Relaxed point defects in Cd2Te2O7 (P-1)

Each is one defect in a periodic cell, named by the atoms that it adds and removes. Nearby atoms may have rearranged, and its site needn't be the most stable one. Unless it was free, the lattice is the bulk crystal's, which may come from another functional.

O in place of one Te atom (Cd16O57Te15, charge -8), loosely relaxed in r2SCAN:
88
Lattice="-5.5952 8.1458 -0.0022 -1.9343 -0.0917 -9.8323 -9.2963 -8.1498 0.0061" pbc="T T T"
Cd -13.131 -0.158 -9.823
Cd -9.412 -0.13 -9.586
O -4.01 1.128 -9.226
O -14.817 1.293 -9.181
O -11.381 1.083 -9.087
O -7.333 1.269 -9.128
Cd -7.701 -3.052 -8.796
Cd -9.377 5.297 -8.783
O -12.91 -4.495 -8.717
Cd -11.262 -2.968 -8.691
Cd -5.669 5.024 -8.704
O -10.823 3.637 -8.58
O -7.778 3.752 -8.494
O -5.444 -1.445 -8.136
O -7.706 6.699 -8.144
O -9.706 -4.392 -7.969
O -12.915 -1.574 -8.042
O -9.619 -1.692 -7.909
Te -3.806 2.07 -7.612
O -11.262 -6.702 -7.549
O -9.35 1.453 -7.467
Te -11.191 2.133 -7.537
Te -7.518 2.17 -7.491
O -5.651 2.689 -7.506
Te -9.39 -6.14 -7.45
O -13.079 2.619 -7.349
O -14.516 0.269 -6.773
O -7.414 -2.205 -6.599
O -7.045 0.448 -6.586
O -6.043 5.49 -6.558
O -11.647 0.476 -6.474
O -4.236 0.525 -6.523
Te -5.737 -0.969 -6.37
Te -7.51 6.661 -6.257
Te -12.948 -0.968 -6.231
O -9.09 5.631 -6.223
Te -9.308 -1.474 -6.051
O -3.58 3.121 -6.071
O -11.294 -2.042 -5.937
O -10.953 3.037 -5.914
O -7.671 2.903 -5.79
O -9.585 -5.664 -5.624
Cd -7.435 -4.262 -5.308
O -9.265 -3.051 -5.017
Cd -5.562 3.948 -5.046
Cd -11.248 -4.099 -4.88
Cd -9.398 4.232 -4.509
O -5.956 -3.04 -4.195
O -7.212 5.342 -4.151
O -12.733 0.004 -4.022
O -13.134 -3.523 -3.766
Te -11.12 0.915 -3.672
O -5.192 -0.037 -3.561
Te -3.704 1.035 -3.553
Te -9.275 -6.733 -3.507
O -7.877 -5.463 -3.461
O -10.013 -0.585 -3.507
Te -7.33 1.242 -3.386
O -5.948 2.548 -3.394
O -10.749 -5.549 -3.253
O -2.349 -0.338 -3.33
O -7.351 -1.402 -3.236
O -8.878 2.443 -3.248
O -6.404 -2.458 -2.94
O -3.681 -2.711 -2.467
Te -7.51 5.986 -2.36
O -5.669 6.522 -2.318
Te -9.177 -2.449 -2.185
Te -12.957 -2.314 -2.207
O -11.04 -3.019 -1.894
O -11.393 1.144 -1.846
O -3.721 1.512 -1.721
O -9.19 -6.722 -1.585
O -7.311 1.341 -1.511
O -7.164 4.436 -1.252
Cd -7.259 -5.332 -1.177
Cd -9.198 3.277 -1.154
O -3.982 4.325 -1.054
Cd -11.161 -5.225 -1.042
Cd -5.604 2.846 -1.039
O -8.802 -3.793 -0.852
O -9.288 -1.221 -0.752
O -2.073 -1.182 -0.717
O -5.511 -4.425 -0.468
O -12.986 -1.35 -0.317
O -5.865 -1.295 -0.311
Cd -4.042 -0.243 -0.276
Cd -5.581 8.074 -0.054

O in place of one Te atom (Cd16O57Te15, charge +3, atomic moments summing to 0.9 μB), loosely relaxed in r2SCAN:
88
Lattice="-5.5952 8.1458 -0.0022 -1.9343 -0.0917 -9.8323 -9.2963 -8.1498 0.0061" pbc="T T T"
Cd -11.205 -8.209 -9.822
Cd -13.131 -0.127 -9.825
Cd -9.517 -0.008 -9.693
O -7.484 1.038 -9.244
O -3.799 1.198 -9.243
O -14.86 1.21 -9.141
O -11.411 1.175 -9.108
Cd -9.4 5.232 -8.825
O -12.862 -4.401 -8.699
Cd -11.171 -2.921 -8.743
Cd -5.717 4.988 -8.722
O -7.876 3.59 -8.625
O -11.044 3.689 -8.582
O -9.62 -4.43 -8.272
Cd -7.498 -3.325 -8.334
O -7.528 6.567 -8.289
O -9.181 -1.575 -8.226
O -5.705 -1.56 -8.236
O -13.039 -1.588 -8.129
O -5.668 2.557 -7.838
Te -7.515 2.051 -7.607
Te -3.785 2.176 -7.629
Te -11.233 2.136 -7.481
O -11.258 -6.649 -7.371
Te -9.409 -6.095 -7.445
O -9.397 1.486 -7.388
O -13.114 2.589 -7.398
O -7.081 0.325 -6.678
O -4.24 0.442 -6.65
O -14.531 0.283 -6.643
Te -5.598 -0.897 -6.483
O -11.665 0.425 -6.493
O -6.001 5.557 -6.479
Te -13.044 -0.946 -6.391
O -9.146 5.714 -6.42
Te -7.507 6.725 -6.41
O -10.907 -2.341 -6.344
Te -9.287 -1.329 -6.345
O -7.768 -2.496 -6.243
O -3.721 3.079 -5.992
O -7.496 2.794 -5.878
O -11.104 3.076 -5.841
O -9.522 -5.468 -5.65
Cd -9.212 3.97 -5.056
Cd -7.597 -4.31 -5.036
Cd -5.612 4.01 -4.969
Cd -11.236 -4.029 -4.908
O -7.553 5.288 -4.051
O -9.31 -3.078 -3.94
O -13.114 -3.217 -3.829
Te -9.308 -6.879 -3.543
O -7.677 -5.852 -3.484
Te -3.433 1.177 -3.505
Te -7.499 1.375 -3.49
O -10.948 -5.759 -3.388
O -4.509 -1.635 -3.442
O -4.991 -0.32 -3.409
Te -11.201 0.769 -3.433
O -5.94 2.449 -3.428
O -9.029 2.507 -3.383
O -12.576 -0.574 -3.278
O -2.174 -0.261 -3.305
O -9.764 -0.522 -3.198
O -6.603 -2.718 -2.577
O -7.4 -1.636 -2.646
O -5.618 6.49 -2.521
Te -7.479 6.06 -2.352
Te -9.385 -2.258 -2.261
Te -13.081 -2.267 -2.218
O -3.946 -1.949 -2.192
O -11.204 -2.772 -2.001
O -9.306 -6.714 -1.663
O -11.17 1.471 -1.7
O -3.679 1.614 -1.721
O -7.484 1.391 -1.594
O -7.491 4.45 -1.356
O -8.956 -3.778 -1.221
Cd -7.476 -5.414 -1.081
Cd -11.075 -5.101 -1.058
O -6.045 -2.685 -1.126
Cd -5.706 2.877 -1.083
O -4.089 4.393 -1.08
Cd -9.235 2.906 -1.042
O -5.684 -3.939 -0.749
O -12.992 -1.199 -0.674
O -9.323 -1.238 -0.66
O -1.925 -1.162 -0.705
Cd -3.667 0.097 -0.052

O in place of one Te atom (Cd16O57Te15, charge +1, atomic moments summing to 0.9 μB), loosely relaxed in r2SCAN:
88
Lattice="-5.5952 8.1458 -0.0022 -1.9343 -0.0917 -9.8323 -9.2963 -8.1498 0.0061" pbc="T T T"
Cd -9.576 0.054 -9.639
O -7.49 1.07 -9.242
O -3.859 1.128 -9.245
O -14.845 1.186 -9.137
O -11.443 1.194 -9.061
Cd -9.397 5.236 -8.864
Cd -11.193 -2.935 -8.781
Cd -5.711 4.971 -8.757
O -12.858 -4.454 -8.747
Cd -7.548 -3.275 -8.591
O -7.847 3.612 -8.635
O -10.964 3.716 -8.439
O -9.682 -4.458 -8.275
O -5.676 -1.541 -8.252
O -7.528 6.561 -8.308
O -9.339 -1.557 -8.191
O -13.043 -1.608 -8.144
O -5.666 2.554 -7.823
Te -3.788 2.134 -7.653
Te -7.521 2.061 -7.613
Te -9.411 -6.11 -7.459
O -11.268 -6.701 -7.416
O -9.392 1.487 -7.366
Te -11.24 2.152 -7.443
O -13.124 2.601 -7.354
O -7.086 0.325 -6.683
O -14.527 0.259 -6.635
O -4.255 0.436 -6.605
Te -5.621 -0.911 -6.499
O -11.672 0.391 -6.48
O -5.985 5.521 -6.524
O -7.772 -2.563 -6.4
Te -13.046 -0.98 -6.395
O -9.125 5.681 -6.438
Te -7.49 6.686 -6.42
O -10.965 -2.398 -6.308
Te -9.318 -1.42 -6.312
O -3.709 3.071 -6.036
O -7.489 2.809 -5.895
O -11.102 2.996 -5.751
O -9.56 -5.498 -5.667
Cd -7.601 -4.316 -5.105
Cd -5.612 3.944 -5
Cd -9.209 3.966 -5.046
Cd -11.248 -4.083 -4.873
O -7.446 5.262 -4.126
O -9.276 -3.006 -4.047
O -13.158 -3.26 -3.852
O -4.498 -1.71 -3.562
Te -9.275 -6.851 -3.492
O -7.661 -5.814 -3.51
Te -11.209 0.733 -3.483
Te -3.501 1.082 -3.518
Te -7.514 1.307 -3.433
O -5.923 2.357 -3.437
O -9.026 2.454 -3.445
O -10.883 -5.744 -3.341
O -12.592 -0.623 -3.344
O -9.745 -0.527 -3.254
O -4.949 -0.357 -3.294
O -2.181 -0.307 -3.324
O -7.393 -1.734 -2.64
O -5.617 6.478 -2.484
O -3.93 -2.269 -2.382
Te -7.496 6.023 -2.406
Te -13.071 -2.286 -2.254
Te -9.334 -2.256 -2.319
O -11.188 -2.761 -2.136
O -11.189 1.349 -1.746
O -3.683 1.585 -1.74
O -9.197 -6.679 -1.615
O -7.558 1.478 -1.551
O -6.648 -2.213 -1.431
O -7.432 4.423 -1.404
O -9.004 -3.816 -1.315
Cd -7.316 -5.279 -1.057
Cd -11.056 -5.126 -1.087
Cd -5.696 2.875 -1.093
Cd -9.319 2.986 -1.08
O -4.036 4.359 -1.111
O -6.027 -1.195 -0.841
O -1.981 -1.19 -0.756
O -5.538 -4.135 -0.659
O -9.346 -1.265 -0.693
O -12.969 -1.236 -0.696
Cd -3.76 0.015 -0.132
Cd -9.271 -8.126 -0.01
Cd -11.189 -0.036 0.001

O in place of one Te atom (Cd16O57Te15, charge -1, atomic moments summing to 0.9 μB), loosely relaxed in r2SCAN:
88
Lattice="-5.5952 8.1458 -0.0022 -1.9343 -0.0917 -9.8323 -9.2963 -8.1498 0.0061" pbc="T T T"
Cd -5.662 -0.104 -9.784
Cd -13.165 -0.015 -9.788
O -14.936 1.295 -9.257
O -11.435 1.345 -9.279
O -7.444 1.138 -9.225
O -3.884 1.172 -9.233
Cd -5.652 5.089 -8.778
O -13.042 -4.433 -8.705
Cd -7.705 -3.201 -8.706
Cd -11.297 -2.876 -8.713
O -11.099 3.896 -8.679
Cd -9.23 5.122 -8.712
O -7.544 3.638 -8.468
O -9.767 -4.397 -8.353
O -7.413 6.615 -8.291
O -13.086 -1.55 -8.164
O -9.42 -1.452 -8.245
O -5.198 -1.236 -7.755
O -9.468 1.733 -7.661
Te -3.777 2.155 -7.623
Te -11.303 2.278 -7.63
O -13.168 2.738 -7.634
O -11.269 -6.631 -7.466
Te -9.415 -6.048 -7.505
Te -7.567 1.998 -7.519
O -5.652 2.094 -7.338
O -7.555 0.189 -6.771
O -14.507 0.423 -6.762
O -11.626 0.512 -6.698
O -5.069 -0.536 -6.648
O -3.865 0.197 -6.602
O -7.794 -2.525 -6.528
O -5.861 5.481 -6.503
Te -8.999 -1.109 -6.445
Te -12.85 -0.982 -6.391
O -8.837 5.501 -6.418
Te -7.361 6.646 -6.396
O -11.287 -2.178 -6.31
O -3.639 3.033 -5.983
O -11.134 3.103 -5.963
O -7.64 2.682 -5.753
O -9.509 -5.324 -5.732
Cd -7.452 -4.106 -5.015
Cd -5.608 3.884 -5.021
Cd -11.2 -3.921 -4.891
Cd -9.393 4.127 -4.83
O -9.184 -2.974 -3.952
O -13.206 -3.164 -3.88
O -7.342 5.116 -3.947
O -5.735 -3.204 -3.794
Te -9.423 -6.737 -3.639
O -7.766 -5.792 -3.553
Te -7.52 1.318 -3.559
Te -11.211 0.759 -3.466
O -5.858 2.27 -3.528
O -10.952 -5.618 -3.438
Te -3.803 0.703 -3.43
O -9.055 2.445 -3.399
O -12.607 -0.557 -3.281
O -9.744 -0.468 -3.21
O -2.343 -0.534 -3.18
O -5.194 -0.576 -3.135
Te -13.056 -2.261 -2.257
Te -9.317 -2.216 -2.257
O -5.609 6.512 -2.327
O -3.726 -2.799 -2.156
O -11.185 -2.72 -2.237
Te -5.6 -2.306 -2.171
O -7.435 -1.652 -2.247
Te -7.452 5.884 -2.248
O -11.227 1.467 -1.761
O -9.393 -6.709 -1.719
O -7.46 1.438 -1.662
O -3.738 1.435 -1.722
Cd -7.527 -5.349 -1.186
Cd -11.155 -5.12 -1.177
O -9.097 -3.772 -1.2
O -7.165 4.323 -1.213
O -3.945 4.327 -1.151
O -5.85 -3.872 -1.091
Cd -5.578 2.778 -1.098
Cd -9.291 3.05 -1.138
O -12.923 -1.256 -0.669
O -9.462 -1.215 -0.655
O -1.993 -1.308 -0.598
O -5.436 -1.36 -0.527
Cd -9.296 -8.132 -0.069
Cd -7.493 0.011 -0.071

O in place of one Te atom (Cd16O57Te15, charge -3, atomic moments summing to 0.9 μB), loosely relaxed in r2SCAN:
88
Lattice="-5.5952 8.1458 -0.0022 -1.9343 -0.0917 -9.8323 -9.2963 -8.1498 0.0061" pbc="T T T"
Cd -13.055 -0.073 -9.827
Cd -9.385 -0.077 -9.763
Cd -5.733 -0.101 -9.758
O -15.034 1.391 -9.368
O -3.894 1.059 -9.153
O -11.409 1.226 -9.214
O -7.482 1.247 -9.226
O -9.54 -4.559 -8.988
O -12.701 -4.604 -8.697
Cd -7.425 -3.205 -8.672
Cd -11.218 -2.951 -8.726
O -10.897 3.721 -8.743
Cd -5.729 4.918 -8.58
Cd -9.337 5.315 -8.632
O -9.612 -5.78 -8.409
O -7.794 3.74 -8.375
O -7.396 6.76 -8.288
O -13.113 -1.656 -8.189
O -9.356 -1.623 -8.223
O -5.694 -1.595 -8.101
O -5.645 2.612 -7.702
Te -11.297 2.22 -7.577
O -7.443 -5.286 -7.484
O -9.454 1.498 -7.506
Te -3.779 2.037 -7.52
Te -7.565 2.058 -7.493
O -11.381 -6.926 -7.155
O -14.674 0.165 -6.726
O -7.176 0.357 -6.711
O -11.879 0.435 -6.628
Te -7.143 7.392 -6.541
O -10.854 -2.668 -6.401
O -7.813 -2.643 -6.43
Te -13.179 -1.03 -6.422
O -4.444 0.503 -6.427
O -5.777 5.818 -6.435
O -3.851 -2.138 -6.311
Te -9.323 -1.533 -6.311
Te -5.516 -1.079 -6.3
O -3.701 3.125 -5.982
O -10.931 3.026 -5.905
O -7.6 2.857 -5.769
Cd -7.384 -4.376 -5.131
Cd -5.65 4.019 -5.038
O -9.405 -5.32 -4.913
Cd -9.298 4.253 -4.875
Cd -11.274 -4.089 -4.736
O -9.279 -2.769 -4.096
O -7.332 5.19 -3.977
O -5.738 -3.227 -3.826
Te -9.424 -6.764 -3.725
O -13.196 -3.276 -3.733
O -13.009 1.942 -3.632
Te -11.272 0.805 -3.519
Te -7.519 1.4 -3.496
O -5.916 2.423 -3.465
O -11.303 -5.987 -3.363
O -12.508 -0.687 -3.393
Te -3.671 0.849 -3.398
O -8.982 2.591 -3.352
O -5.099 -0.596 -3.199
O -2.282 -0.473 -3.148
O -9.709 -0.398 -3.052
O -7.415 -1.618 -2.388
Te -9.278 -2.14 -2.326
Te -7.437 5.925 -2.272
O -5.568 6.547 -2.339
O -3.693 -2.725 -2.165
Te -13.015 -2.226 -2.196
Te -5.574 -2.237 -2.236
O -11.159 -2.724 -2.113
O -9.325 -6.502 -1.799
O -11.186 1.443 -1.76
O -7.475 1.421 -1.6
O -3.807 1.464 -1.639
Cd -7.365 -5.266 -1.459
O -9.006 -3.802 -1.497
O -7.138 4.385 -1.239
Cd -11.116 -5.129 -1.097
O -5.732 -3.811 -1.122
Cd -5.593 2.845 -1.089
Cd -9.234 3.046 -1.102
O -3.939 4.442 -0.97
O -12.923 -1.055 -0.718
O -9.357 -1.331 -0.591
O -5.507 -1.298 -0.592
O -1.961 -1.251 -0.633
Cd -0.083 0.047 -0.236

O in place of one Te atom (Cd16O57Te15, charge -7, atomic moments summing to 0.9 μB), loosely relaxed in r2SCAN:
88
Lattice="-5.5952 8.1458 -0.0022 -1.9343 -0.0917 -9.8323 -9.2963 -8.1498 0.0061" pbc="T T T"
Cd -13.164 -0.129 -9.791
Cd -9.418 -0.113 -9.56
O -4.034 1.113 -9.23
O -14.838 1.3 -9.181
O -11.384 1.092 -9.078
O -7.353 1.264 -9.134
Cd -7.707 -3.016 -8.797
Cd -9.378 5.3 -8.795
O -12.915 -4.506 -8.741
Cd -5.678 5.037 -8.718
Cd -11.277 -2.974 -8.648
O -10.836 3.647 -8.578
O -7.787 3.752 -8.472
O -5.473 -1.456 -8.157
O -7.701 6.701 -8.167
O -9.721 -4.392 -7.964
O -12.938 -1.578 -8.028
O -9.605 -1.695 -7.904
O -11.275 -6.715 -7.555
Te -3.814 2.07 -7.628
Te -11.199 2.141 -7.534
Te -7.521 2.162 -7.494
O -5.657 2.683 -7.514
Te -9.404 -6.139 -7.448
O -9.355 1.463 -7.442
O -13.093 2.617 -7.36
O -14.525 0.272 -6.77
O -7.426 -2.229 -6.562
O -7.048 0.432 -6.596
O -6.039 5.501 -6.572
O -11.653 0.482 -6.464
O -4.249 0.51 -6.537
Te -5.716 -0.955 -6.393
Te -7.493 6.687 -6.285
Te -12.949 -0.961 -6.227
O -9.08 5.66 -6.24
O -3.581 3.11 -6.082
Te -9.308 -1.482 -6.042
O -11.29 -2.054 -5.944
O -10.972 3.052 -5.913
O -7.649 2.868 -5.773
O -9.595 -5.65 -5.624
Cd -7.471 -4.275 -5.345
Cd -5.549 3.95 -5.074
Cd -11.259 -4.094 -4.873
O -9.261 -3.024 -4.937
Cd -9.283 4.194 -4.593
O -5.848 -3.192 -4.156
O -7.176 5.355 -4.159
O -12.711 -0.002 -3.976
O -13.158 -3.516 -3.774
Te -11.111 0.925 -3.652
O -5.197 -0.04 -3.6
Te -3.702 1.021 -3.574
Te -9.275 -6.715 -3.507
O -7.888 -5.428 -3.463
O -9.958 -0.55 -3.444
Te -7.365 1.302 -3.378
O -5.978 2.571 -3.401
O -10.774 -5.563 -3.262
O -2.348 -0.345 -3.339
O -8.887 2.47 -3.251
O -7.142 -1.636 -3.182
O -6.144 -2.504 -2.968
O -3.666 -2.737 -2.507
Te -7.509 5.983 -2.373
O -5.661 6.534 -2.314
Te -13.005 -2.301 -2.218
Te -9.254 -2.403 -2.099
O -11.031 -3.058 -1.921
O -11.367 1.183 -1.828
O -3.749 1.506 -1.744
O -9.199 -6.698 -1.585
O -7.341 1.351 -1.505
O -7.159 4.441 -1.257
Cd -7.269 -5.337 -1.167
Cd -11.206 -5.259 -1.053
Cd -9.216 3.307 -1.14
O -3.991 4.332 -1.063
Cd -5.61 2.846 -1.035
O -8.782 -3.764 -0.86
O -9.353 -1.211 -0.653
O -2.083 -1.182 -0.737
O -5.537 -4.374 -0.486
O -5.894 -1.281 -0.36
O -12.999 -1.339 -0.338
Cd -4.057 -0.244 -0.29
Cd -5.593 8.091 -0.06
